Relaxed structures: P63/mmc C(0001) on Im-3m Nb(110)

9 cells of C(0001) on 6 of Nb(110), with [4-510] along [001]; the film is strained by +1.9% and −3.9% in the plane and −0.2% along its normal. The learned potential PET-MAD placed the film on the substrate, for up to three pairs of terminations. DFT then relaxed up to 6 Å on each side of the interface, with the rest of the substrate held and the rest of the film rigid, and the same atoms of each slab alone.

The strained slab of P63/mmc C(0001) alone (C72), relaxed in r2SCAN+rVV10:
72
Lattice="-3.8039 -5.3795 0 4.7548 -5.3795 0 0 0 24" pbc="T T F"
C 1.278 -9.232 6.982
C 1.009 -7.841 6.983
C -0.308 -7.439 6.983
C 3.336 -7.24 6.983
C 2.015 -6.843 6.984
C -0.574 -6.046 6.982
C -1.892 -5.647 6.983
C 1.752 -5.451 6.983
C 0.435 -5.048 6.982
C 4.075 -4.851 6.984
C 2.756 -4.45 6.982
C -2.159 -4.255 6.984
C 0.164 -3.656 6.984
C -1.154 -3.254 6.982
C 2.489 -3.058 6.983
C 1.171 -2.658 6.983
C 0.906 -1.266 6.982
C -0.411 -0.863 6.983
C 1.224 -9.195 10.356
C -0.095 -8.795 10.356
C 2.228 -8.197 10.355
C -0.364 -7.402 10.356
C -1.682 -7.004 10.354
C 1.963 -6.805 10.355
C 0.643 -6.404 10.356
C 2.971 -5.808 10.356
C -1.949 -5.612 10.355
C -3.266 -5.207 10.355
C 0.377 -5.013 10.356
C -0.941 -4.612 10.355
C 2.701 -4.415 10.355
C 1.381 -4.013 10.356
C -1.209 -3.218 10.356
C 1.117 -2.623 10.355
C -0.2 -2.22 10.356
C -0.467 -0.827 10.356
C 1.358 -9.228 13.726
C 1.089 -7.836 13.726
C -0.227 -7.434 13.726
C 3.413 -7.239 13.726
C 2.097 -6.837 13.726
C -0.496 -6.043 13.726
C -1.812 -5.641 13.726
C 1.828 -5.445 13.726
C 0.512 -5.044 13.726
C 4.153 -4.848 13.726
C 2.837 -4.446 13.726
C -2.081 -4.25 13.726
C 0.243 -3.652 13.726
C -1.073 -3.25 13.726
C 2.568 -3.054 13.726
C 1.252 -2.653 13.726
C 0.983 -1.261 13.726
C -0.333 -0.86 13.726
C 1.225 -9.212 17.278
C -0.091 -8.81 17.278
C 2.233 -8.212 17.278
C -0.36 -7.419 17.278
C -1.676 -7.017 17.278
C 1.965 -6.821 17.278
C 0.649 -6.419 17.278
C 2.973 -5.821 17.278
C -1.945 -5.626 17.278
C -3.261 -5.224 17.278
C 0.38 -5.028 17.278
C -0.936 -4.626 17.278
C 2.704 -4.43 17.278
C 1.388 -4.028 17.278
C -1.205 -3.235 17.278
C 1.119 -2.637 17.278
C -0.197 -2.235 17.278
C -0.466 -0.844 17.278
